Relaxed structures: P21/c As2S3(010) on Pm-3m BaSnO3(110)

1 cell of As2S3(010) on 2 of BaSnO3(110), with [100] along [001]; the film is strained by +1.7% and −3.2% in the plane and +0.3% along its normal. The learned potential PET-MAD placed the film on the substrate, for up to three pairs of terminations. DFT then relaxed up to 6 Å on each side of the interface, with the rest of the substrate held and the rest of the film rigid, and the same atoms of each slab alone.

The interface (16 As, 14 Ba, 42 O, 24 S and 14 Sn atoms), relaxed in r2SCAN+rVV10:
110
Lattice="4.1233 0 0 0 11.6624 0 0 0 51.84" pbc="T T F"
O 2.063 4.471 6.688
O 2.063 10.302 6.688
Ba 0.001 5.684 7.696
Ba 0.001 11.515 7.696
O 0.001 2.621 7.84
O 0.001 8.452 7.84
Sn 2.063 2.974 7.937
Sn 2.063 8.805 7.937
O 2.062 1.304 9.135
O 2.062 7.136 9.135
O 2.058 4.23 9.508
O 2.058 10.061 9.508
O 4.123 0.017 10.767
Ba 4.121 2.889 10.818
Sn 2.061 5.826 10.771
O 4.123 5.848 10.767
Ba 4.121 8.72 10.818
Sn 2.061 11.657 10.771
O 2.062 1.458 12.24
O 2.062 4.373 12.24
O 2.062 7.289 12.24
O 2.062 10.205 12.24
Ba 0 0 13.698
O 0 2.916 13.698
Sn 2.062 2.916 13.698
Ba 0 5.831 13.698
O 0 8.747 13.698
Sn 2.062 8.747 13.698
O 2.062 1.458 15.155
O 2.062 4.373 15.155
O 2.062 7.289 15.155
O 2.062 10.205 15.155
O 0 0 16.613
Sn 2.062 0 16.613
Ba 0 2.916 16.613
O 0 5.831 16.613
Sn 2.062 5.831 16.613
Ba 0 8.747 16.613
O 2.062 1.458 18.071
O 2.062 4.373 18.071
O 2.062 7.289 18.071
O 2.062 10.205 18.071
Ba 0 0 19.529
O 0 2.916 19.529
Sn 2.062 2.916 19.529
Ba 0 5.831 19.529
O 0 8.747 19.529
Sn 2.062 8.747 19.529
O 2.062 1.458 20.987
O 2.062 4.373 20.987
O 2.062 7.289 20.987
O 2.062 10.205 20.987
Ba 4.121 2.929 22.422
Sn 2.062 5.821 22.447
O 0 5.866 22.418
Ba 0.006 8.71 22.422
Sn 2.057 0.005 22.455
O 4.12 0.005 22.472
O 2.056 4.232 23.681
O 2.077 10.184 23.883
O 2.062 7.213 23.973
O 2.042 1.317 24.09
O 4.117 2.727 25.26
Sn 2.051 3.022 25.302
O 0.009 8.695 25.288
Sn 2.087 8.729 25.292
Ba 4.074 11.651 25.375
Ba 0.011 5.752 25.597
O 2.075 4.58 26.452
O 1.912 10.189 26.746
S 2.04 7.368 27.68
S 2.294 1.853 27.859
As 1.022 9.343 28.139
As 0.762 0.428 28.857
S 0.086 4.732 28.901
As 2.832 3.166 29.717
S 2.1 10.527 29.811
As 2.855 6.366 29.947
S 0.183 1.627 30.626
S 0.077 7.829 30.619
S 4.066 4.341 32.636
S 4.057 10.748 32.807
As 1.404 5.95 33.39
As 1.418 9.174 33.507
S 2.199 1.696 33.63
S 0.131 7.526 34.49
As 3.484 3.348 34.613
As 3.464 0.115 34.728
S 2 4.924 35.312
S 2.008 10.164 35.484
S 1.933 2.009 37.455
S 1.943 7.247 37.617
As 0.469 0.397 38.202
As 0.461 8.825 38.314
S 3.803 4.649 38.453
S 1.745 10.478 39.294
As 2.524 2.991 39.432
As 2.526 6.232 39.547
S 4.004 1.415 40.13
S 3.992 7.843 40.291
S 0.076 4.327 42.329
S 0.07 10.788 42.451
As 1.54 5.957 43.071
As 1.555 9.189 43.129
S 2.314 1.714 43.349
S 0.263 7.547 44.117
As 3.615 3.356 44.297
As 3.602 0.089 44.397
S 2.148 4.968 45.006
S 2.13 10.145 45.101

The strained slab of P21/c As2S3(010) alone (16 As and 24 S atoms), relaxed in r2SCAN+rVV10:
40
Lattice="4.1233 0 0 0 11.6624 0 0 0 30.72" pbc="T T F"
S 1.741 2.019 6.731
S 1.718 7.181 6.833
As 0.293 0.405 7.442
As 0.275 8.801 7.552
S 3.614 4.609 7.7
S 1.562 10.442 8.52
As 2.333 2.97 8.706
As 2.342 6.192 8.765
S 3.806 1.372 9.385
S 3.782 7.832 9.512
S 3.999 4.326 11.53
S 3.99 10.733 11.702
As 1.337 5.934 12.285
As 1.351 9.159 12.402
S 2.132 1.681 12.525
S 0.064 7.511 13.385
As 3.417 3.332 13.508
As 3.397 0.099 13.623
S 1.933 4.909 14.206
S 1.94 10.148 14.379
S 1.865 1.994 16.35
S 1.876 7.232 16.511
As 0.402 0.382 17.097
As 0.394 8.81 17.209
S 3.735 4.634 17.348
S 1.678 10.462 18.189
As 2.457 2.976 18.327
As 2.459 6.216 18.442
S 3.937 1.4 19.025
S 3.925 7.828 19.186
S 0.009 4.311 21.224
S 0.003 10.773 21.346
As 1.473 5.942 21.966
As 1.488 9.174 22.023
S 2.247 1.698 22.243
S 0.196 7.531 23.012
As 3.547 3.341 23.191
As 3.535 0.074 23.292
S 2.081 4.953 23.901
S 2.063 10.13 23.996
